Relaxed structures: P63/mmc Co(0001) on Fm-3m Cu(111)

7 cells of Co(0001) on 7 of Cu(111), with [5-1-40] along [2-31]; the film is strained by +2.3% and +2.3% in the plane and −2.6% along its normal. The learned potential PET-MAD placed the film on the substrate, for up to three pairs of terminations. DFT then relaxed up to 6 Å on each side of the interface, with the rest of the substrate held and the rest of the film rigid, and the same atoms of each slab alone.

The interface (Co42Cu42), relaxed in r2SCAN+rVV10:
84
Lattice="-1.262 6.5574 0 -5.0479 -4.3716 0 0 0 35.84" pbc="T T F"
Cu -5.047 -1.462 6.896
Cu -2.523 -1.462 6.896
Cu -3.785 0.724 6.896
Cu -1.261 0.724 6.896
Cu -5.047 2.91 6.896
Cu -2.523 2.91 6.896
Cu -1.261 5.095 6.896
Cu -5.048 -2.92 8.924
Cu -3.786 -0.734 8.924
Cu -1.262 -0.734 8.924
Cu -5.048 1.452 8.924
Cu -2.524 1.452 8.924
Cu -3.786 3.638 8.924
Cu -1.262 3.638 8.924
Cu -3.781 -2.184 10.956
Cu -5.043 0.002 10.956
Cu -2.519 0.002 10.956
Cu -6.305 2.188 10.956
Cu -3.781 2.188 10.956
Cu -1.257 2.188 10.956
Cu -2.519 4.374 10.956
Cu -5.045 -1.458 12.992
Cu -2.524 -1.447 12.993
Cu -3.793 0.732 12.994
Cu -1.262 0.737 12.999
Cu -5.048 2.915 12.999
Cu -2.526 2.919 12.991
Cu -1.268 5.104 12.998
Cu -5.03 -2.916 15.046
Cu -3.783 -0.724 15.033
Cu -1.263 -0.708 15.043
Cu -5.062 1.449 15.044
Cu -2.542 1.458 15.025
Cu -1.246 3.629 15.022
Cu -3.777 3.664 15.023
Cu -1.3 2.108 17.049
Cu -3.84 2.267 17.044
Cu -2.421 4.381 17.039
Cu -5.042 -4.363 17.11
Cu -3.753 -2.138 17.1
Cu -5.022 -0.031 17.102
Cu -2.555 0.009 17.102
Co -4.127 -3.239 19.218
Co -3.758 -0.694 19.238
Co -1.379 0.264 19.215
Co -5.774 0.892 19.217
Co -3.32 1.738 19.26
Co -1.019 2.84 19.255
Co -3.14 4.287 19.257
Co -0.517 1.403 21.142
Co -4.825 2.014 21.144
Co -2.14 5.443 21.142
Co -3.245 -2.046 21.165
Co -5.188 -0.457 21.164
Co -2.841 0.43 21.165
Co -2.493 2.955 21.157
Co -4.114 -3.189 23.187
Co -3.753 -0.687 23.194
Co -1.405 0.252 23.187
Co -5.739 0.877 23.187
Co -3.392 1.809 23.185
Co -1.046 2.749 23.185
Co -3.033 4.311 23.184
Co -3.214 -2.042 25.128
Co -5.197 -0.48 25.128
Co -2.853 0.457 25.128
Co -0.51 1.393 25.128
Co -4.836 2.018 25.128
Co -2.493 2.955 25.128
Co -2.132 5.453 25.128
Co -4.115 -3.186 27.078
Co -3.755 -0.688 27.078
Co -1.411 0.248 27.078
Co -5.738 0.873 27.078
Co -3.394 1.81 27.078
Co -1.05 2.746 27.078
Co -3.034 4.308 27.078
Co -3.214 -2.042 29.028
Co -5.197 -0.48 29.028
Co -2.853 0.457 29.028
Co -0.51 1.393 29.028
Co -4.836 2.018 29.028
Co -2.493 2.955 29.028
Co -2.132 5.453 29.028

The strained slab of P63/mmc Co(0001) alone (Co42), relaxed in r2SCAN+rVV10:
42
Lattice="-1.262 6.5574 0 -5.0479 -4.3716 0 0 0 23.04" pbc="T T F"
Co -4.113 -3.187 6.635
Co -3.752 -0.689 6.635
Co -1.409 0.248 6.635
Co -5.735 0.873 6.635
Co -3.392 1.809 6.635
Co -1.048 2.746 6.635
Co -3.031 4.307 6.635
Co -3.217 -2.042 8.527
Co -5.2 -0.481 8.527
Co -2.856 0.456 8.527
Co -0.513 1.393 8.527
Co -4.839 2.017 8.527
Co -2.496 2.954 8.527
Co -2.135 5.452 8.527
Co -4.111 -3.184 10.556
Co -3.75 -0.686 10.556
Co -1.406 0.251 10.557
Co -5.733 0.875 10.556
Co -3.389 1.812 10.557
Co -1.046 2.749 10.556
Co -3.029 4.31 10.556
Co -3.215 -2.042 12.495
Co -5.198 -0.48 12.495
Co -2.854 0.456 12.495
Co -0.51 1.393 12.495
Co -4.837 2.018 12.495
Co -2.493 2.954 12.495
Co -2.133 5.453 12.495
Co -4.116 -3.186 14.445
Co -3.755 -0.688 14.445
Co -1.412 0.248 14.445
Co -5.739 0.873 14.445
Co -3.395 1.81 14.445
Co -1.051 2.746 14.445
Co -3.034 4.308 14.445
Co -3.215 -2.042 16.395
Co -5.198 -0.48 16.395
Co -2.854 0.456 16.395
Co -0.51 1.393 16.395
Co -4.837 2.018 16.395
Co -2.493 2.954 16.395
Co -2.133 5.453 16.395
